Relaxed structures from a DFT study of O at the coincidence interface of Ir(111) with Ti(0001)

They can include metastable forms and reference structures, such as a clean host or a free molecule. Learned potentials proposed many of the starting structures, and made any amorphous part.

A periodic cell (Ir95OTi52), relaxed in r2SCAN with the first 29 atoms held:
148
Lattice="10.8748 0 0 -5.4374 9.4178 0 -5.4374 3.1393 22.3239" pbc="T T T"
Ti -0.002 6.284 19.04
Ti -1.006 3.312 19.089
Ti 2.098 4.224 19.104
Ti -5.723 4.814 19.077
Ti -2.835 5.494 19.104
Ti 3.073 6.9 19.089
Ti -4.778 7.693 19.085
Ti -2.073 8.639 19.089
Ti 0.731 9.132 19.104
Ti -7.268 9.715 19.085
Ti -4.272 10.86 19.085
Ti -1.306 11.481 19.077
Ti -9.289 11.973 19.077
Ir 2.733 3.051 21.202
Ir 5.435 3.144 21.175
Ir -2.685 3.217 21.197
Ir 0.084 3.154 21.236
Ir -4.169 5.532 21.202
Ir -1.327 5.504 21.198
Ir 1.336 5.526 21.198
Ir 3.996 5.493 21.197
Ir -2.755 7.774 21.236
Ir -0.015 7.821 21.198
Ir 2.666 7.923 21.236
Ir -1.316 10.141 21.197
Ir 1.43 10.268 21.202
Ir -5.53 7.881 21.323
Ir -4.059 10.115 21.323
Ir -6.73 10.272 21.323
Ir -0.006 1.579 1.174
Ir 2.712 1.594 1.171
Ir 5.47 1.585 1.168
Ir 8.171 1.569 1.172
Ir -1.392 3.934 1.198
Ir 1.33 3.928 1.196
Ir 4.077 3.923 1.17
Ir 6.797 3.96 1.17
Ir -2.699 6.338 1.197
Ir 0.011 6.297 1.231
Ir 2.758 6.265 1.199
Ir 5.463 6.308 1.175
Ir 1.405 8.622 1.194
Ir 4.108 8.642 1.175
Ir -4.064 8.672 1.185
Ir -1.333 8.689 1.198
Ir 1.379 0.823 3.389
Ir 4.102 0.825 3.391
Ir 6.818 0.806 3.395
Ir 9.531 0.807 3.388
Ir 0.001 3.161 3.395
Ir 2.735 3.167 3.393
Ir 5.457 3.163 3.397
Ir 8.161 3.158 3.397
Ir -1.346 5.518 3.406
Ir 1.382 5.511 3.41
Ir 4.109 5.508 3.393
Ir 6.82 5.519 3.396
Ir -2.69 7.89 3.397
Ir 0.029 7.878 3.4
Ir 2.752 7.86 3.393
Ir 5.466 7.872 3.392
Ir -1.331 2.398 5.612
Ir 1.383 2.374 5.6
Ir 4.099 2.375 5.613
Ir 6.825 2.39 5.614
Ir 0.025 4.744 5.617
Ir 2.739 4.727 5.617
Ir 5.453 4.736 5.616
Ir -2.704 4.754 5.614
Ir -4.057 7.1 5.602
Ir -1.337 7.104 5.595
Ir 1.4 7.091 5.607
Ir 4.116 7.097 5.589
Ir -2.692 9.448 5.602
Ir -5.403 9.455 5.594
Ir 0.041 9.451 5.606
Ir 2.765 9.454 5.602
Ir 0.015 1.626 7.831
Ir 2.759 1.599 7.825
Ir 5.485 1.609 7.836
Ir 8.191 1.625 7.829
Ir 4.103 3.928 7.818
Ir -1.354 3.997 7.816
Ir 6.818 3.963 7.837
Ir -2.698 6.344 7.814
Ir 0.068 6.322 7.831
Ir 2.75 6.272 7.835
Ir 5.47 6.298 7.818
Ir -4.032 8.686 7.825
Ir -1.291 8.685 7.805
Ir 1.437 8.681 7.792
Ir 4.137 8.669 7.807
Ir 1.368 3.974 7.869
Ir 4.078 5.463 10.037
Ir -1.312 5.648 10.042
Ir 2.848 7.838 10.02
Ir 0.156 7.903 9.994
Ir 2.689 3.129 10.113
Ir -0.029 3.234 10.071
Ir 5.462 3.159 10.148
Ir -2.698 3.268 10.133
Ti 1.418 5.549 10.121
Ir -4.063 5.587 10.145
Ir -5.38 7.898 10.118
Ir -2.651 7.954 10.081
Ir -6.727 10.234 10.14
Ir -4.077 10.238 10.114
Ir 1.474 10.254 10.13
Ir -1.269 10.214 10.154
Ti -2.247 1.936 12.223
Ti 0.873 2.81 12.237
Ti 3.817 3.697 12.198
Ti -1.341 4.671 12.196
Ti 4.535 6.522 12.195
Ti -3.445 7.045 12.232
Ti -0.75 7.937 12.209
Ti 2.119 8.609 12.162
Ti -2.662 10.14 12.238
Ti -4.23 4.207 12.263
Ti -5.534 9.322 12.269
Ti 0.222 10.829 12.259
O 0.34 4.438 13.37
Ti -0.044 6.156 14.419
Ti -3.831 2.572 14.499
Ti 2.018 4.093 14.49
Ti 4.98 4.818 14.508
Ti -2.946 5.505 14.518
Ti -5.062 7.652 14.533
Ti -2.204 8.431 14.529
Ti 0.734 9.095 14.494
Ti -7.225 9.74 14.513
Ti -1.382 11.345 14.503
Ti -0.895 3.251 14.556
Ti 2.881 6.957 14.559
Ti -4.294 10.53 14.583
Ti 1.615 5.793 16.716
Ti -0.495 7.89 16.749
Ti 0.834 2.935 16.791
Ti 3.716 3.655 16.824
Ti -4.17 4.288 16.825
Ti -1.259 5.03 16.766
Ti -6.275 6.522 16.826
Ti -3.349 7.187 16.801
Ti 2.409 8.635 16.788
Ti -2.575 10.127 16.83
Ti 0.329 10.815 16.82
Ti -7.575 11.485 16.821
Ti -5.494 9.378 16.863

A periodic cell (Ir96Ti52), relaxed in r2SCAN with the first 29 atoms held:
148
Lattice="10.8748 0 0 -5.4374 9.4178 0 -5.4374 3.1393 22.3239" pbc="T T T"
Ti -0.002 6.284 19.04
Ti -1.006 3.312 19.089
Ti 2.098 4.224 19.104
Ti -5.723 4.814 19.077
Ti -2.835 5.494 19.104
Ti 3.073 6.9 19.089
Ti -4.778 7.693 19.085
Ti -2.073 8.639 19.089
Ti 0.731 9.132 19.104
Ti -7.268 9.715 19.085
Ti -4.272 10.86 19.085
Ti -1.306 11.481 19.077
Ti -9.289 11.973 19.077
Ir 2.733 3.051 21.202
Ir 5.435 3.144 21.175
Ir -2.685 3.217 21.197
Ir 0.084 3.154 21.236
Ir -4.169 5.532 21.202
Ir -1.327 5.504 21.198
Ir 1.336 5.526 21.198
Ir 3.996 5.493 21.197
Ir -2.755 7.774 21.236
Ir -0.015 7.821 21.198
Ir 2.666 7.923 21.236
Ir -1.316 10.141 21.197
Ir 1.43 10.268 21.202
Ir -5.53 7.881 21.323
Ir -4.059 10.115 21.323
Ir -6.73 10.272 21.323
Ir -0.007 1.577 1.173
Ir 2.711 1.593 1.168
Ir 5.468 1.583 1.165
Ir 8.17 1.567 1.17
Ir -1.392 3.932 1.195
Ir 1.329 3.926 1.193
Ir 4.077 3.922 1.168
Ir 6.796 3.958 1.167
Ir -2.7 6.336 1.194
Ir 0.01 6.295 1.228
Ir 2.757 6.264 1.196
Ir 5.462 6.308 1.172
Ir 1.405 8.621 1.191
Ir 4.107 8.64 1.174
Ir -4.065 8.671 1.182
Ir -1.334 8.687 1.196
Ir 1.377 0.822 3.387
Ir 4.1 0.822 3.386
Ir 6.817 0.804 3.392
Ir 9.53 0.804 3.385
Ir 0 3.159 3.389
Ir 2.733 3.164 3.388
Ir 5.456 3.161 3.393
Ir 8.16 3.156 3.394
Ir -1.348 5.514 3.4
Ir 1.38 5.507 3.405
Ir 4.108 5.505 3.389
Ir 6.82 5.517 3.392
Ir -2.69 7.887 3.395
Ir 0.027 7.875 3.396
Ir 2.75 7.858 3.388
Ir 5.463 7.868 3.391
Ir -1.33 2.394 5.605
Ir 1.381 2.375 5.6
Ir 4.098 2.37 5.604
Ir 6.824 2.387 5.605
Ir 0.025 4.741 5.614
Ir 2.735 4.723 5.61
Ir 5.452 4.734 5.607
Ir -2.704 4.751 5.609
Ir -4.059 7.098 5.597
Ir -1.336 7.097 5.595
Ir 1.396 7.085 5.603
Ir 4.11 7.091 5.588
Ir -2.695 9.442 5.594
Ir 0.038 9.446 5.599
Ir -5.405 9.451 5.59
Ir 2.764 9.452 5.596
Ir 0.014 1.62 7.827
Ir 2.756 1.591 7.807
Ir 5.487 1.606 7.817
Ir 8.19 1.625 7.821
Ir 4.1 3.926 7.804
Ir -1.35 3.994 7.809
Ir 6.816 3.956 7.824
Ir -2.703 6.338 7.803
Ir 0.061 6.316 7.835
Ir 2.748 6.27 7.824
Ir 5.468 6.293 7.812
Ir -4.035 8.679 7.823
Ir -1.293 8.68 7.802
Ir 1.437 8.673 7.777
Ir 4.138 8.667 7.797
Ir 1.369 3.969 7.867
Ir 4.084 5.46 10.018
Ir -1.332 5.63 10.035
Ir 2.841 7.843 9.982
Ir 0.14 7.915 9.983
Ir 2.708 3.114 10.064
Ir -0.031 3.221 10.071
Ir 5.456 3.154 10.144
Ir -2.695 3.268 10.121
Ir -4.068 5.582 10.127
Ir -5.386 7.891 10.129
Ir -2.654 7.948 10.089
Ir -6.73 10.222 10.133
Ir -4.075 10.234 10.116
Ir -1.277 10.213 10.119
Ir 1.47 10.247 10.115
Ti 1.407 5.522 10.276
Ti -2.255 1.942 12.194
Ti 0.915 2.836 12.235
Ti 3.732 3.727 12.192
Ti -4.242 4.182 12.233
Ti -1.27 4.702 12.226
Ti 4.436 6.534 12.188
Ti -3.472 7.028 12.221
Ti -0.665 7.687 12.201
Ti 2.151 8.56 12.153
Ti -2.629 10.072 12.215
Ti 0.211 10.799 12.237
Ti -5.526 9.33 12.272
Ir 1.567 5.831 12.919
Ti 7.038 2.556 14.491
Ti -0.939 3.196 14.506
Ti 4.982 4.81 14.49
Ti -2.963 5.451 14.494
Ti -5.034 7.645 14.535
Ti -2.182 8.438 14.512
Ti 0.717 9.059 14.47
Ti -7.243 9.779 14.508
Ti -4.287 10.562 14.547
Ti -1.377 11.354 14.493
Ti 1.993 4.025 14.562
Ti -0.175 6.218 14.6
Ti 2.974 7.025 14.613
Ti 0.792 2.932 16.807
Ti 3.739 3.659 16.831
Ti -4.185 4.3 16.823
Ti -1.301 4.959 16.788
Ti 1.666 5.807 16.801
Ti -6.219 6.513 16.84
Ti -3.295 7.172 16.782
Ti -0.507 7.987 16.792
Ti 2.383 8.675 16.804
Ti -5.495 9.374 16.845
Ti -2.603 10.146 16.816
Ti 0.334 10.805 16.814
Ti -7.55 11.508 16.821

A slab (Ir96OTi52, net moment 12.5 μB), relaxed in r2SCAN with the first 29 atoms held:
149
Lattice="10.8748 0 0 -5.4374 9.4178 0 0 0 33.02" pbc="T T F"
Ti -0.003 6.283 13.247
Ti 9.043 0.296 13.292
Ti 1.164 1.442 13.292
Ti 4.13 2.063 13.284
Ti 7.022 2.554 13.284
Ti -1.007 3.311 13.296
Ti 2.098 4.223 13.311
Ti 5.151 4.813 13.284
Ti -2.836 5.494 13.311
Ti 3.072 6.899 13.296
Ti 6.096 7.692 13.292
Ti -2.074 8.638 13.296
Ti 0.731 9.131 13.311
Ir 4.12 0.722 15.404
Ir 6.867 0.849 15.409
Ir 2.732 3.05 15.409
Ir 5.435 3.143 15.382
Ir 0.083 3.153 15.443
Ir 8.189 3.216 15.404
Ir -1.328 5.503 15.405
Ir 1.335 5.525 15.405
Ir 3.995 5.492 15.404
Ir 6.705 5.531 15.409
Ir -2.756 7.773 15.443
Ir -0.016 7.82 15.405
Ir 2.665 7.922 15.443
Ir 1.378 0.697 15.53
Ir 9.582 0.853 15.53
Ir 5.344 7.88 15.53
O -1.677 6.771 5.441
Ti -1.279 5.142 6.392
Ti -3.286 7.246 6.395
Ti -0.464 7.932 6.395
Ti 0.013 0.006 6.518
Ti 5.836 1.429 6.529
Ti 8.775 2.172 6.536
Ti 0.804 2.922 6.496
Ti 3.772 3.64 6.529
Ti 4.65 6.542 6.529
Ti 2.506 8.683 6.507
Ti 2.89 0.823 6.646
Ti 6.645 4.293 6.642
Ti 1.744 5.783 6.619
Ti -0.867 3.439 8.64
Ti -2.909 5.609 8.649
Ti -0.041 6.292 8.643
Ti 0.821 9.134 8.641
Ti 9.205 0.454 8.675
Ti 1.144 1.25 8.716
Ti 4.243 1.991 8.72
Ti 7.126 2.586 8.72
Ti 2.075 4.015 8.689
Ti 4.95 4.878 8.719
Ti 2.983 7.043 8.696
Ti 5.921 7.754 8.663
Ti -2.075 8.44 8.65
Ti 2.875 0.758 11.021
Ti 8.816 2.128 11.039
Ti 0.819 2.985 11.024
Ti 6.732 4.333 11.032
Ti -1.25 5.042 10.982
Ti 1.699 5.825 10.979
Ti 4.655 6.573 11.048
Ti -3.288 7.218 10.996
Ti -0.454 7.981 10.984
Ti 2.429 8.682 11.014
Ti 5.82 1.407 11.056
Ti 3.754 3.681 11.061
Ti 5.426 9.404 11.079
Ir 5.451 0.017 17.704
Ir 8.162 0.047 17.727
Ir 1.389 2.331 17.727
Ir 4.093 2.348 17.708
Ir -1.35 2.399 17.729
Ir 6.795 2.379 17.708
Ir 0.018 4.713 17.701
Ir 2.72 4.694 17.704
Ir 5.417 4.704 17.708
Ir 8.134 4.721 17.704
Ir -1.373 7.051 17.701
Ir 1.347 7.086 17.701
Ir 4.036 7.058 17.73
Ir 6.754 7.054 17.727
Ir -2.692 9.392 17.729
Ir -0.002 0.004 17.76
Ir 0.003 1.578 19.936
Ir 2.73 1.56 19.926
Ir 5.445 1.572 19.921
Ir 8.161 1.592 19.927
Ir -1.359 3.944 19.923
Ir 1.359 3.922 19.923
Ir 4.071 3.921 19.921
Ir 6.792 3.937 19.921
Ir -2.726 6.286 19.924
Ir -0.001 6.283 19.921
Ir 2.703 6.277 19.923
Ir 5.418 6.28 19.927
Ir -4.077 8.632 19.935
Ir -1.348 8.628 19.923
Ir 1.365 8.641 19.924
Ir 4.071 8.639 19.936
Ir 4.079 0.789 22.147
Ir 6.796 0.789 22.148
Ir 2.717 3.143 22.148
Ir 5.436 3.143 22.142
Ir 8.153 3.146 22.147
Ir 4.076 5.495 22.148
Ir 6.795 5.498 22.148
Ir 1.361 0.788 22.151
Ir 9.513 0.791 22.152
Ir -0.001 3.147 22.151
Ir -1.36 5.498 22.151
Ir 1.357 5.498 22.151
Ir 5.435 7.85 22.152
Ir -2.717 7.85 22.152
Ir -0.001 7.852 22.151
Ir 2.714 7.85 22.152
Ir -0.001 0.005 24.358
Ir 2.72 0.003 24.358
Ir 5.438 0.004 24.359
Ir 8.154 0.005 24.359
Ir -1.361 2.361 24.358
Ir 1.359 2.358 24.359
Ir 4.078 2.357 24.357
Ir 6.795 2.36 24.357
Ir -2.721 4.715 24.359
Ir -0.002 4.714 24.361
Ir 2.716 4.711 24.359
Ir 5.434 4.712 24.357
Ir -4.08 7.067 24.359
Ir -1.359 7.067 24.361
Ir 1.357 7.067 24.361
Ir 4.075 7.066 24.358
Ir -0.001 1.574 26.53
Ir 2.718 1.573 26.529
Ir 5.439 1.574 26.529
Ir 8.157 1.574 26.529
Ir -1.362 3.929 26.531
Ir 1.357 3.927 26.532
Ir 4.077 3.926 26.529
Ir 6.795 3.93 26.529
Ir -2.72 6.285 26.532
Ir -0.001 6.283 26.532
Ir 2.719 6.28 26.531
Ir 5.436 6.283 26.529
Ir -4.079 8.637 26.529
Ir -1.359 8.639 26.531
Ir 1.361 8.636 26.532
Ir 4.077 8.636 26.53

A slab (Ir96OTi52, net moment 13.2 μB), relaxed in r2SCAN with the first 29 atoms held:
149
Lattice="10.8748 0 0 -5.4374 9.4178 0 0 0 33.02" pbc="T T F"
Ti -0.003 6.283 13.247
Ti 9.043 0.296 13.292
Ti 1.164 1.442 13.292
Ti 4.13 2.063 13.284
Ti 7.022 2.554 13.284
Ti -1.007 3.311 13.296
Ti 2.098 4.223 13.311
Ti 5.151 4.813 13.284
Ti -2.836 5.494 13.311
Ti 3.072 6.899 13.296
Ti 6.096 7.692 13.292
Ti -2.074 8.638 13.296
Ti 0.731 9.131 13.311
Ir 4.12 0.722 15.404
Ir 6.867 0.849 15.409
Ir 2.732 3.05 15.409
Ir 5.435 3.143 15.382
Ir 0.083 3.153 15.443
Ir 8.189 3.216 15.404
Ir -1.328 5.503 15.405
Ir 1.335 5.525 15.405
Ir 3.995 5.492 15.404
Ir 6.705 5.531 15.409
Ir -2.756 7.773 15.443
Ir -0.016 7.82 15.405
Ir 2.665 7.922 15.443
Ir 1.378 0.697 15.53
Ir 9.582 0.853 15.53
Ir 5.344 7.88 15.53
O 9.197 0.49 5.66
Ti 8.763 2.213 6.406
Ti 2.47 8.673 6.375
Ti -5.409 9.408 6.406
Ti 2.898 0.722 6.514
Ti 3.77 3.639 6.496
Ti 6.72 4.348 6.519
Ti -1.282 5.077 6.496
Ti 1.664 5.832 6.481
Ti -3.332 7.287 6.499
Ti -0.422 7.951 6.504
Ti 5.77 1.496 6.648
Ti 0.894 2.951 6.641
Ti 4.627 6.46 6.654
Ti -0.005 6.234 8.647
Ti 1.193 1.151 8.694
Ti 4.046 1.963 8.703
Ti 7.183 2.657 8.694
Ti -0.921 3.376 8.666
Ti 2.161 4.215 8.678
Ti 5.063 4.731 8.706
Ti -2.954 5.62 8.652
Ti 2.883 7.075 8.667
Ti 5.901 7.811 8.689
Ti -2.045 8.486 8.663
Ti 0.891 9.133 8.655
Ti 9.206 0.46 8.797
Ti 2.863 0.733 11.045
Ti 5.804 1.427 11.018
Ti 8.803 2.115 11.033
Ti 0.847 2.985 10.975
Ti -1.252 5.043 10.994
Ti 1.688 5.843 11.006
Ti 4.638 6.552 11.006
Ti -3.283 7.214 11.013
Ti -0.451 7.973 10.994
Ti 2.447 8.686 11.003
Ti 10.855 0.005 11.068
Ti 3.755 3.677 11.062
Ti 6.754 4.334 11.052
Ir 5.451 0.018 17.703
Ir 8.162 0.048 17.727
Ir 1.389 2.331 17.727
Ir 4.092 2.348 17.708
Ir -1.35 2.399 17.728
Ir 6.795 2.379 17.708
Ir 0.018 4.713 17.701
Ir 2.72 4.694 17.704
Ir 5.417 4.704 17.707
Ir 8.135 4.721 17.704
Ir -1.373 7.051 17.701
Ir 1.348 7.087 17.701
Ir 4.036 7.059 17.729
Ir 6.754 7.054 17.727
Ir -2.692 9.392 17.729
Ir -0.002 0.005 17.76
Ir 0.003 1.578 19.936
Ir 2.73 1.56 19.927
Ir 5.445 1.572 19.921
Ir 8.161 1.592 19.927
Ir -1.359 3.944 19.923
Ir 1.359 3.922 19.924
Ir 4.071 3.922 19.92
Ir 6.793 3.937 19.921
Ir -2.726 6.287 19.924
Ir -0.001 6.283 19.921
Ir 2.703 6.277 19.923
Ir 5.418 6.28 19.927
Ir -4.077 8.632 19.936
Ir -1.348 8.629 19.923
Ir 1.364 8.64 19.924
Ir 4.072 8.639 19.936
Ir 4.08 0.789 22.147
Ir 6.796 0.789 22.147
Ir 2.717 3.143 22.148
Ir 5.436 3.143 22.142
Ir 8.153 3.146 22.147
Ir 4.076 5.496 22.147
Ir 6.795 5.498 22.148
Ir 1.361 0.789 22.151
Ir 9.513 0.791 22.152
Ir -0.001 3.147 22.151
Ir -1.36 5.498 22.151
Ir 1.357 5.498 22.151
Ir 5.435 7.85 22.152
Ir -2.717 7.85 22.152
Ir -0.001 7.852 22.151
Ir 2.714 7.85 22.152
Ir -0.001 0.005 24.358
Ir 2.72 0.003 24.358
Ir 5.438 0.005 24.359
Ir 8.154 0.006 24.359
Ir -1.361 2.362 24.358
Ir 1.359 2.359 24.359
Ir 4.078 2.358 24.357
Ir 6.795 2.361 24.357
Ir -2.721 4.715 24.359
Ir -0.002 4.714 24.361
Ir 2.717 4.712 24.359
Ir 5.434 4.712 24.357
Ir -4.08 7.067 24.359
Ir -1.359 7.067 24.361
Ir 1.358 7.067 24.361
Ir 4.075 7.067 24.358
Ir 0 1.574 26.53
Ir 2.718 1.573 26.529
Ir 5.439 1.574 26.529
Ir 8.157 1.574 26.529
Ir -1.362 3.929 26.531
Ir 1.357 3.927 26.531
Ir 4.077 3.926 26.529
Ir 6.795 3.93 26.529
Ir -2.72 6.286 26.532
Ir -0.001 6.283 26.532
Ir 2.719 6.281 26.531
Ir 5.436 6.283 26.529
Ir -4.078 8.637 26.529
Ir -1.358 8.639 26.531
Ir 1.361 8.636 26.532
Ir 4.078 8.637 26.53

A slab (Ir96OTi52, net moment 13.2 μB), relaxed in r2SCAN with the first 29 atoms held:
149
Lattice="10.8748 0 0 -5.4374 9.4178 0 0 0 33.02" pbc="T T F"
Ti -0.003 6.283 13.247
Ti 9.043 0.296 13.292
Ti 1.164 1.442 13.292
Ti 4.13 2.063 13.284
Ti 7.022 2.554 13.284
Ti -1.007 3.311 13.296
Ti 2.098 4.223 13.311
Ti 5.151 4.813 13.284
Ti -2.836 5.494 13.311
Ti 3.072 6.899 13.296
Ti 6.096 7.692 13.292
Ti -2.074 8.638 13.296
Ti 0.731 9.131 13.311
Ir 4.12 0.722 15.404
Ir 6.867 0.849 15.409
Ir 2.732 3.05 15.409
Ir 5.435 3.143 15.382
Ir 0.083 3.153 15.443
Ir 8.189 3.216 15.404
Ir -1.328 5.503 15.405
Ir 1.335 5.525 15.405
Ir 3.995 5.492 15.404
Ir 6.705 5.531 15.409
Ir -2.756 7.773 15.443
Ir -0.016 7.82 15.405
Ir 2.665 7.922 15.443
Ir 1.378 0.697 15.53
Ir 9.582 0.853 15.53
Ir 5.344 7.88 15.53
O -0.003 6.283 5.632
Ti -1.283 5.046 6.373
Ti 1.708 5.794 6.373
Ti -0.435 8.01 6.374
Ti -0.003 0.005 6.493
Ti 2.937 0.754 6.502
Ti 5.806 1.45 6.537
Ti 8.753 2.176 6.503
Ti 3.781 3.669 6.537
Ti 6.715 4.313 6.537
Ti 4.614 6.502 6.503
Ti 0.82 2.82 6.636
Ti -3.414 7.302 6.637
Ti 2.585 8.727 6.637
Ti 9.28 0.563 8.704
Ti 1.276 1.104 8.703
Ti 4.124 1.973 8.685
Ti 7.103 2.594 8.685
Ti -0.923 3.447 8.663
Ti 2.075 4.172 8.659
Ti 5.076 4.863 8.685
Ti -2.87 5.538 8.659
Ti 2.914 6.904 8.663
Ti 5.746 7.765 8.703
Ti -2 8.498 8.663
Ti 0.786 9.139 8.659
Ti -0.003 6.283 8.755
Ti 2.886 0.747 11.047
Ti 5.802 1.422 11.044
Ti 8.784 2.135 11.047
Ti 0.832 2.962 10.975
Ti 3.759 3.686 11.044
Ti 6.742 4.323 11.044
Ti -1.227 5.061 10.988
Ti 1.667 5.834 10.988
Ti 4.632 6.549 11.047
Ti -3.297 7.219 10.976
Ti -0.45 7.954 10.989
Ti 2.454 8.667 10.975
Ti -0.003 0.004 11.092
Ir 5.451 0.017 17.704
Ir 8.162 0.047 17.727
Ir 1.389 2.331 17.727
Ir 4.093 2.348 17.707
Ir -1.35 2.399 17.729
Ir 6.795 2.379 17.707
Ir 0.018 4.713 17.701
Ir 2.72 4.694 17.704
Ir 5.417 4.704 17.707
Ir 8.135 4.721 17.704
Ir -1.373 7.05 17.701
Ir 1.347 7.086 17.701
Ir 4.036 7.058 17.729
Ir 6.754 7.054 17.727
Ir -2.692 9.392 17.729
Ir -0.002 0.004 17.76
Ir 0.003 1.578 19.936
Ir 2.73 1.56 19.926
Ir 5.445 1.572 19.921
Ir 8.161 1.592 19.927
Ir -1.359 3.944 19.923
Ir 1.359 3.922 19.923
Ir 4.071 3.921 19.92
Ir 6.792 3.937 19.921
Ir -2.726 6.286 19.924
Ir -0.001 6.283 19.921
Ir 2.703 6.276 19.923
Ir 5.418 6.28 19.927
Ir -4.077 8.632 19.936
Ir -1.348 8.629 19.923
Ir 1.365 8.64 19.924
Ir 4.071 8.639 19.936
Ir 4.079 0.789 22.147
Ir 6.796 0.789 22.148
Ir 2.717 3.143 22.148
Ir 5.436 3.143 22.142
Ir 8.153 3.146 22.147
Ir 4.076 5.495 22.148
Ir 6.795 5.498 22.148
Ir 1.361 0.788 22.151
Ir 9.513 0.791 22.152
Ir -0.001 3.147 22.151
Ir -1.36 5.498 22.151
Ir 1.357 5.498 22.151
Ir 5.435 7.85 22.152
Ir -2.717 7.85 22.152
Ir -0.001 7.852 22.151
Ir 2.714 7.85 22.152
Ir -0.001 0.005 24.358
Ir 2.72 0.003 24.358
Ir 5.438 0.004 24.359
Ir 8.154 0.005 24.359
Ir -1.361 2.361 24.358
Ir 1.359 2.358 24.359
Ir 4.078 2.357 24.357
Ir 6.795 2.361 24.357
Ir -2.721 4.715 24.359
Ir -0.002 4.714 24.361
Ir 2.716 4.711 24.359
Ir 5.434 4.712 24.357
Ir -4.08 7.067 24.359
Ir -1.359 7.067 24.361
Ir 1.357 7.067 24.361
Ir 4.075 7.066 24.358
Ir 0 1.574 26.53
Ir 2.718 1.573 26.529
Ir 5.439 1.574 26.529
Ir 8.156 1.574 26.529
Ir -1.362 3.929 26.531
Ir 1.357 3.927 26.531
Ir 4.077 3.926 26.529
Ir 6.795 3.93 26.529
Ir -2.72 6.285 26.532
Ir -0.001 6.283 26.532
Ir 2.719 6.28 26.531
Ir 5.436 6.283 26.529
Ir -4.079 8.637 26.529
Ir -1.359 8.639 26.531
Ir 1.361 8.636 26.532
Ir 4.077 8.637 26.53
